Relaxed structures: GaSb/In0.6875Al0.125Ga0.1875As0.6875Sb0.3125 on GaSb(001)

Each layer is strained to the substrate's lattice, and an alloy is one quasirandom cell.

A superlattice of the two layers (Al2As15Ga29In17Sb33), relaxed in r2SCAN:
96
Lattice="8.6394 0 0 0 8.6394 0 0 0 36.52" pbc="T T T"
Ga 4.327 4.408 0.773
Ga 4.352 8.558 0.81
Ga 8.59 0.019 0.863
Ga 8.621 4.309 0.859
Sb 2.165 0.004 2.311
Sb 2.175 4.322 2.321
Sb 6.454 4.343 2.353
Sb 6.458 8.617 2.393
Ga 2.184 2.159 3.841
Ga 2.153 6.486 3.841
Ga 6.451 2.172 3.86
Ga 6.479 6.469 3.906
Sb 0.003 2.164 5.349
Sb 4.313 2.163 5.396
Sb 0.012 6.476 5.391
Sb 4.302 6.478 5.387
Ga 0.002 0.009 6.889
Ga 0.004 4.311 6.895
Ga 4.314 4.322 6.909
Ga 4.316 8.638 6.903
Sb 2.157 0.004 8.417
Sb 6.483 0.002 8.414
Sb 2.155 4.315 8.422
Sb 6.484 4.317 8.419
Ga 2.16 2.159 9.938
Ga 6.484 2.157 9.943
Ga 2.158 6.48 9.931
Ga 6.486 6.482 9.936
Sb 4.319 6.476 11.449
Sb 0.009 2.153 11.463
Sb 4.316 2.161 11.455
Sb 0.007 6.485 11.457
Ga 0.006 4.321 12.967
Ga 4.321 4.319 12.978
Ga 0.017 8.635 12.992
Ga 4.309 8.637 12.965
Sb 6.469 0.003 14.467
Sb 2.158 4.326 14.495
Sb 6.492 4.313 14.481
Sb 2.179 8.628 14.528
Ga 6.493 2.148 15.997
Ga 2.172 2.174 16.023
Ga 6.476 6.488 15.974
Ga 2.182 6.459 16.059
Sb 0.001 2.13 17.52
Sb 4.345 2.216 17.517
Sb 4.372 6.414 17.547
Sb 8.609 6.505 17.501
Ga 4.426 4.301 19.1
In 4.346 0.012 19.206
In 8.531 4.328 19.203
In 8.616 8.626 19.309
Sb 2.297 4.358 20.629
As 6.332 4.243 20.664
As 2.209 8.582 20.728
As 6.43 0.076 20.807
Ga 6.39 2.202 22.103
In 2.228 2.083 22.207
In 6.344 6.433 22.203
In 2.344 6.538 22.376
Sb 8.511 2.194 23.64
Sb 8.606 6.469 23.795
Sb 4.438 2.163 23.871
As 4.415 6.467 24.019
Al 4.47 8.568 25.341
In 8.465 0.061 25.401
Ga 4.371 4.366 25.394
In 8.615 4.279 25.462
As 2.284 4.33 26.776
Sb 2.256 8.633 26.789
As 6.33 0.098 26.931
As 6.371 4.234 26.882
Al 6.409 2.183 28.295
In 6.427 6.471 28.308
In 2.225 2.263 28.382
In 2.22 6.378 28.425
As 8.505 2.168 29.646
As 4.458 2.259 29.816
As 8.594 6.477 29.777
As 4.381 6.378 29.947
In 8.579 0.034 31.245
In 8.476 4.289 31.221
In 4.363 0.043 31.289
Ga 4.463 4.273 31.253
Sb 2.243 4.308 32.646
As 2.149 8.63 32.703
As 6.371 4.239 32.812
As 6.475 0.093 32.858
Ga 6.446 2.174 34.214
In 2.161 2.073 34.263
In 2.26 6.546 34.303
In 6.386 6.478 34.279
Sb 8.526 2.164 35.844
Sb 4.409 2.144 35.871
As 4.329 6.503 35.93
Sb 8.634 6.484 35.913
